Relaxed structures: Pnnm Ti2Se(010) on P63/mmc Ru(10-10)

2 cells of Ti2Se(010) on 7 of Ru(10-10), with [001] along [2-423]; the film is strained by +4.8% and −4.2% in the plane and +0.2% along its normal. The learned potential PET-MAD placed the film on the substrate, for up to three pairs of terminations. DFT then relaxed up to 6 Å on each side of the interface, with the rest of the substrate held and the rest of the film rigid, and the same atoms of each slab alone.

The interface (70 Ru, 24 Se and 48 Ti atoms), relaxed in r2SCAN+rVV10:
142
Lattice="-5.3983 4.2669 0 -8.0975 -8.5338 0 0 0 38.4" pbc="T T F"
Ru -10.796 -5.338 6.664
Ru -8.097 -5.338 6.664
Ru -5.397 -5.338 6.664
Ru -8.097 -1.071 6.664
Ru -5.397 -1.071 6.664
Ru -2.698 -1.071 6.664
Ru -5.397 3.196 6.664
Ru -12.144 -3.204 7.326
Ru -9.445 -3.204 7.326
Ru -6.746 -3.204 7.326
Ru -4.047 -3.204 7.326
Ru -6.746 1.063 7.326
Ru -4.047 1.063 7.326
Ru -1.348 1.063 7.326
Ru -9.448 -5.335 8.85
Ru -6.749 -5.335 8.85
Ru -9.448 -1.068 8.85
Ru -6.749 -1.068 8.85
Ru -4.05 -1.068 8.85
Ru -1.35 -1.068 8.85
Ru -4.05 3.199 8.85
Ru -8.098 -7.469 9.619
Ru -10.797 -3.202 9.619
Ru -8.098 -3.202 9.619
Ru -5.399 -3.202 9.619
Ru -8.098 1.065 9.619
Ru -5.399 1.065 9.619
Ru -2.699 1.065 9.619
Ru -10.797 -5.334 11.204
Ru -8.098 -5.334 11.204
Ru -5.399 -5.334 11.204
Ru -8.098 -1.067 11.204
Ru -5.399 -1.067 11.204
Ru -2.7 -1.067 11.204
Ru -5.399 3.2 11.204
Ru -9.449 -7.462 11.97
Ru -12.141 -3.19 11.978
Ru -9.444 -3.197 12.002
Ru -6.744 -3.207 11.995
Ru -4.048 -3.204 11.981
Ru -6.757 1.064 11.974
Ru -4.044 1.064 11.965
Ru -12.108 -5.33 13.508
Ru -6.787 -1.073 13.531
Ru -4.033 -1.084 13.534
Ru -1.379 -1.051 13.518
Ru -9.441 -5.335 13.57
Ru -6.738 -5.331 13.564
Ru -9.44 -1.055 13.582
Ru -5.416 1.06 14.19
Ru -8.076 -7.465 14.265
Ru -10.776 -3.208 14.323
Ru -8.092 -3.193 14.342
Ru -5.412 -3.201 14.322
Ru -8.1 1.075 14.329
Ru -2.7 1.063 14.287
Ru -5.417 3.196 15.716
Ru -5.41 -5.292 15.847
Ru -5.398 -1.062 15.778
Ru -10.797 -5.369 15.887
Ru -8.063 -5.358 15.856
Ru -2.712 -1.077 15.868
Ru -8.081 -1.03 15.923
Ru -4.157 1.061 16.502
Ru -9.379 -7.472 16.622
Ru -12.169 -3.316 16.636
Ru -9.441 -3.172 16.605
Ru -6.719 1.076 16.607
Ru -4.053 -3.188 16.722
Ru -6.673 -3.078 16.723
Ti -5.667 3.186 18.098
Ti -5.173 -1.146 18.208
Se -8.038 -4.321 18.332
Se -10.768 -1.961 18.308
Ti -2.93 1.148 18.375
Ti -10.623 -4.481 18.642
Ti -7.925 -6.705 18.723
Ti -7.958 0.838 18.734
Ti -5.57 -3.944 19.158
Ti -8.308 -1.987 19.187
Se -2.627 -1.042 19.531
Se -5.314 1.08 19.525
Se -12.723 -4.334 20.29
Se -10.025 -6.367 20.383
Ti -8.336 -4.506 20.897
Ti -11.036 -2.412 20.872
Se -9.227 -0.46 21.081
Se -6.558 -2.628 21.159
Ti -3.967 -2.251 21.305
Ti -6.622 -0.162 21.278
Ti -3.608 0.475 21.403
Ti -6.311 2.568 21.391
Ti -8.348 -7.075 22.158
Ti -11.095 -4.925 22.184
Ti -6.064 -4.628 22.715
Ti -8.777 -2.477 22.705
Ti -5.463 -1.534 23.526
Ti -2.462 -0.923 23.526
Ti -8.162 0.6 23.526
Ti -5.161 1.21 23.526
Se -2.555 1.547 23.67
Se -5.254 3.681 23.67
Ti -8.836 -5.051 24.015
Ti -11.535 -2.918 24.015
Se -7.137 -3.164 24.608
Se -9.836 -1.03 24.608
Ti -8.779 -7.494 25.407
Ti -11.478 -5.36 25.407
Se -3.752 -2.169 25.425
Se -6.451 -0.035 25.425
Ti -3.83 0.289 25.891
Ti -6.529 2.422 25.891
Ti -6.531 -5.047 26.229
Ti -9.23 -2.914 26.229
Se -9.152 -5.363 26.696
Se -11.852 -3.23 26.696
Ti -6.085 -2.173 26.694
Ti -8.785 -0.039 26.694
Se -1.737 0.043 27.466
Se -4.436 2.177 27.466
Ti -3.44 -1.839 28.082
Ti -6.139 0.294 28.082
Se -5.265 -3.81 28.395
Se -7.964 -1.676 28.395
Ti -8.179 -6.876 28.603
Ti -10.879 -4.743 28.603
Ti -7.871 -4.14 28.626
Ti -10.57 -2.007 28.626
Ti -3.353 0.721 29.334
Ti -6.052 2.855 29.334
Ti -5.744 -1.785 29.911
Ti -8.443 0.349 29.911
Ti -9.289 -5.424 30.735
Ti -6.306 -4.775 30.72
Ti -11.988 -3.291 30.735
Ti -9.005 -2.642 30.72
Ti -3.011 -1.421 30.899
Se -1.182 0.541 30.939
Ti -5.71 0.713 30.899
Se -3.881 2.675 30.939
Se -4.627 -3.145 31.822
Se -7.327 -1.012 31.822

The strained slab of Pnnm Ti2Se(010) alone (24 Se and 48 Ti atoms), relaxed in r2SCAN+rVV10:
72
Lattice="-5.3983 4.2669 0 -8.0975 -8.5338 0 0 0 26.88" pbc="T T F"
Se -8.031 -4.203 6.559
Se -10.726 -2.066 6.559
Ti -2.892 1.329 6.753
Ti -5.582 3.461 6.753
Ti -7.916 -6.633 7.255
Ti -10.626 -4.496 7.254
Ti -5.392 -1.469 7.611
Ti -8.092 0.665 7.61
Se -2.677 -1.058 7.66
Se -5.377 1.075 7.663
Ti -5.656 -4.22 7.908
Ti -8.351 -2.09 7.908
Se -9.996 -6.388 8.805
Se -12.698 -4.255 8.809
Ti -8.288 -4.52 9.296
Ti -10.99 -2.387 9.295
Se -6.5 -2.606 9.686
Se -9.2 -0.474 9.684
Ti -3.606 0.501 9.749
Ti -3.875 -2.244 9.756
Ti -6.575 -0.11 9.757
Ti -6.308 2.634 9.75
Ti -8.373 -7.076 10.649
Ti -11.071 -4.942 10.649
Ti -6.03 -4.618 11.188
Ti -8.729 -2.485 11.188
Ti -5.428 -1.526 11.979
Ti -2.427 -0.915 11.979
Ti -8.127 0.608 11.979
Ti -5.126 1.218 11.979
Se -2.52 1.555 12.123
Se -5.219 3.689 12.123
Ti -8.802 -5.043 12.468
Ti -11.501 -2.91 12.468
Se -7.103 -3.156 13.062
Se -9.802 -1.023 13.062
Ti -8.744 -7.486 13.861
Ti -11.443 -5.352 13.861
Se -3.717 -2.161 13.878
Se -6.417 -0.027 13.878
Ti -3.795 0.297 14.344
Ti -6.494 2.43 14.344
Ti -6.496 -5.039 14.682
Ti -9.195 -2.906 14.682
Se -9.118 -5.355 15.149
Se -11.817 -3.222 15.149
Ti -6.051 -2.165 15.147
Ti -8.75 -0.032 15.147
Se -1.702 0.051 15.919
Se -4.401 2.185 15.919
Ti -3.405 -1.831 16.535
Ti -6.104 0.302 16.535
Se -5.23 -3.802 16.848
Se -7.929 -1.668 16.848
Ti -8.145 -6.868 17.056
Ti -10.844 -4.735 17.056
Ti -7.836 -4.132 17.079
Ti -10.535 -1.999 17.079
Ti -3.318 0.729 17.787
Ti -6.018 2.863 17.787
Ti -5.709 -1.777 18.364
Ti -8.408 0.357 18.364
Ti -9.254 -5.416 19.189
Ti -6.271 -4.767 19.173
Ti -11.953 -3.283 19.189
Ti -8.97 -2.634 19.173
Ti -2.976 -1.413 19.352
Se -1.147 0.549 19.392
Ti -5.676 0.721 19.352
Se -3.846 2.683 19.392
Se -4.593 -3.137 20.276
Se -7.292 -1.004 20.276

The interface (70 Ru, 24 Se and 48 Ti atoms), relaxed in r2SCAN+rVV10:
142
Lattice="-5.3983 4.2669 0 -8.0975 -8.5338 0 0 0 38.4" pbc="T T F"
Ru -10.796 -5.338 6.785
Ru -8.097 -5.338 6.785
Ru -5.397 -5.338 6.785
Ru -8.097 -1.071 6.785
Ru -5.397 -1.071 6.785
Ru -2.698 -1.071 6.785
Ru -5.397 3.196 6.785
Ru -12.144 -3.204 7.446
Ru -9.445 -3.204 7.446
Ru -6.746 -3.204 7.446
Ru -4.047 -3.204 7.446
Ru -6.746 1.063 7.446
Ru -4.047 1.063 7.446
Ru -1.348 1.063 7.446
Ru -9.448 -5.335 8.97
Ru -6.749 -5.335 8.97
Ru -9.448 -1.068 8.97
Ru -6.749 -1.068 8.97
Ru -4.05 -1.068 8.97
Ru -1.35 -1.068 8.97
Ru -4.05 3.199 8.97
Ru -8.098 -7.469 9.739
Ru -10.797 -3.202 9.739
Ru -8.098 -3.202 9.739
Ru -5.399 -3.202 9.739
Ru -8.098 1.065 9.739
Ru -5.399 1.065 9.739
Ru -2.699 1.065 9.739
Ru -10.797 -5.334 11.324
Ru -8.098 -5.334 11.324
Ru -5.399 -5.334 11.324
Ru -8.098 -1.067 11.324
Ru -5.399 -1.067 11.324
Ru -2.7 -1.067 11.324
Ru -5.399 3.2 11.324
Ru -12.143 -3.194 12.104
Ru -9.449 -3.199 12.096
Ru -6.757 -3.209 12.098
Ru -4.049 -3.198 12.102
Ru -6.749 1.061 12.093
Ru -4.043 1.06 12.094
Ru -1.347 1.065 12.092
Ru -12.135 -5.325 13.636
Ru -9.431 -5.341 13.659
Ru -6.758 -5.337 13.68
Ru -9.436 -1.083 13.677
Ru -6.752 -1.082 13.656
Ru -4.037 -1.062 13.668
Ru -1.359 -1.056 13.653
Ru -8.088 -7.465 14.422
Ru -10.786 -3.213 14.425
Ru -5.386 -3.208 14.396
Ru -8.084 1.06 14.429
Ru -5.412 1.072 14.399
Ru -2.702 1.075 14.407
Ru -8.104 -3.214 14.472
Ru -10.77 -5.327 15.932
Ru -5.408 -1.073 15.907
Ru -5.414 3.24 15.895
Ru -8.101 -5.38 15.976
Ru -5.355 -5.424 15.973
Ru -8.112 -1.103 16.014
Ru -2.692 -1.002 15.973
Ru -6.68 -3.333 16.661
Ru -4.056 -3.174 16.652
Ru -6.725 1.057 16.689
Ru -4.051 1.212 16.73
Ru -12.17 -3.262 16.837
Ru -1.385 1.08 16.83
Ru -9.41 -3.214 16.889
Se -5.443 -0.436 18.273
Ti -5.781 3.037 18.331
Ti -9.591 -0.568 18.397
Ti -11.12 -5.099 18.483
Se -2.682 -2.138 18.491
Ti -7.272 -2.279 18.602
Ti -8.498 -6.999 18.942
Ti -3.194 0.547 18.87
Se -8.65 -4.475 18.994
Se -11.367 -2.381 19.021
Ti -4.607 -2.269 19.962
Ti -7.104 0.125 20.008
Ti -6.495 -4.567 20.488
Ti -9.23 -2.486 20.547
Ti -4.692 2.407 21.07
Ti -9.817 -5.611 21.217
Ti -12.437 -3.475 21.22
Ti -1.956 0.226 21.199
Se -4.629 -0.081 21.424
Se -7.319 2.07 21.602
Ti -6.53 -2.018 21.812
Ti -9.208 0.093 21.805
Se -8.17 -3.978 22.361
Se -10.873 -1.824 22.362
Se -8.826 -7.1 23.138
Se -11.541 -4.976 23.114
Ti -3.89 -1.723 23.193
Ti -6.51 0.381 23.198
Ti -3.361 1.122 23.635
Ti -6.06 3.256 23.635
Ti -6.063 -4.213 23.967
Ti -8.763 -2.08 23.967
Se -6.141 -1.754 24.437
Se -8.841 0.379 24.437
Ti -9.216 -4.967 24.451
Ti -11.915 -2.833 24.451
Se -2.755 -0.765 25.252
Se -5.454 1.369 25.252
Ti -9.15 -7.41 25.845
Ti -11.85 -5.276 25.845
Se -7.344 -5.474 26.19
Se -10.043 -3.341 26.19
Ti -7.434 -3.003 26.332
Ti -4.429 -2.391 26.335
Ti -10.133 -0.87 26.332
Ti -7.128 -0.257 26.335
Ti -3.808 0.707 27.106
Ti -6.508 2.84 27.106
Ti -9.607 -5.386 27.662
Ti -12.306 -3.252 27.662
Ti -5.973 -1.681 28.533
Ti -8.673 0.453 28.533
Ti -6.245 -4.432 28.571
Ti -8.944 -2.299 28.571
Se -3.351 -1.327 28.597
Se -6.05 0.806 28.597
Ti -1.56 0.589 28.993
Ti -4.259 2.722 28.993
Se -7.97 -6.057 29.493
Se -10.669 -3.923 29.493
Ti -4.18 0.298 30.347
Ti -6.879 2.431 30.347
Se -7.175 -2.877 30.637
Se -9.874 -0.743 30.637
Ti -4.466 -2.469 30.655
Ti -7.166 -0.335 30.655
Ti -10.104 -5.886 30.965
Ti -12.803 -3.753 30.965
Ti -7.024 -5.269 31.556
Ti -9.723 -3.136 31.556
Se -1.869 0.247 31.71
Se -4.568 2.381 31.71

The strained slab of Pnnm Ti2Se(010) alone (24 Se and 48 Ti atoms), relaxed in r2SCAN+rVV10:
72
Lattice="-5.3983 4.2669 0 -8.0975 -8.5338 0 0 0 26.88" pbc="T T F"
Se -5.249 -0.771 6.558
Se -7.949 1.363 6.558
Se -8.674 -4.458 7.437
Se -11.374 -2.325 7.437
Ti -6.852 -2.501 7.461
Ti -9.549 -0.371 7.46
Ti -8.701 -7.029 7.652
Ti -11.4 -4.896 7.653
Ti -3.605 0.863 7.686
Ti -6.304 2.995 7.687
Ti -4.157 -2.161 8.468
Ti -6.855 -0.026 8.468
Ti -6.489 -4.658 9.077
Ti -9.189 -2.525 9.077
Ti -9.811 -5.611 9.799
Ti -12.51 -3.477 9.799
Ti -2.036 0.204 9.783
Ti -4.736 2.338 9.783
Se -4.632 -0.145 10.005
Se -7.331 1.989 10.005
Ti -6.455 -2.107 10.332
Ti -9.154 0.026 10.332
Se -8.145 -4.001 10.934
Se -10.845 -1.867 10.934
Se -8.838 -7.125 11.72
Se -11.538 -4.992 11.72
Ti -3.812 -1.772 11.733
Ti -6.511 0.362 11.733
Ti -3.352 1.096 12.201
Ti -6.051 3.229 12.201
Ti -6.054 -4.239 12.533
Ti -8.754 -2.106 12.533
Ti -9.207 -4.993 13.018
Ti -11.906 -2.86 13.018
Se -6.132 -1.781 13.004
Se -8.832 0.353 13.004
Se -2.746 -0.791 13.818
Se -5.445 1.343 13.818
Ti -9.142 -7.436 14.411
Ti -11.841 -5.303 14.411
Se -7.335 -5.501 14.756
Se -10.034 -3.367 14.756
Ti -7.425 -3.03 14.899
Ti -4.42 -2.417 14.901
Ti -10.124 -0.896 14.899
Ti -7.119 -0.284 14.901
Ti -3.799 0.68 15.673
Ti -6.499 2.814 15.673
Ti -9.598 -5.412 16.229
Ti -12.297 -3.279 16.229
Ti -6.236 -4.459 17.137
Ti -8.935 -2.325 17.137
Ti -5.965 -1.707 17.1
Ti -8.664 0.426 17.1
Se -3.342 -1.354 17.163
Se -6.041 0.78 17.163
Ti -1.551 0.562 17.56
Ti -4.25 2.696 17.56
Se -7.961 -6.083 18.06
Se -10.661 -3.95 18.06
Ti -4.171 0.271 18.913
Ti -6.87 2.405 18.913
Se -7.166 -2.903 19.204
Ti -4.457 -2.495 19.222
Se -9.865 -0.77 19.204
Ti -7.157 -0.361 19.222
Ti -10.095 -5.912 19.531
Ti -12.794 -3.779 19.531
Ti -7.015 -5.295 20.123
Ti -9.714 -3.162 20.123
Se -1.86 0.221 20.277
Se -4.559 2.355 20.277
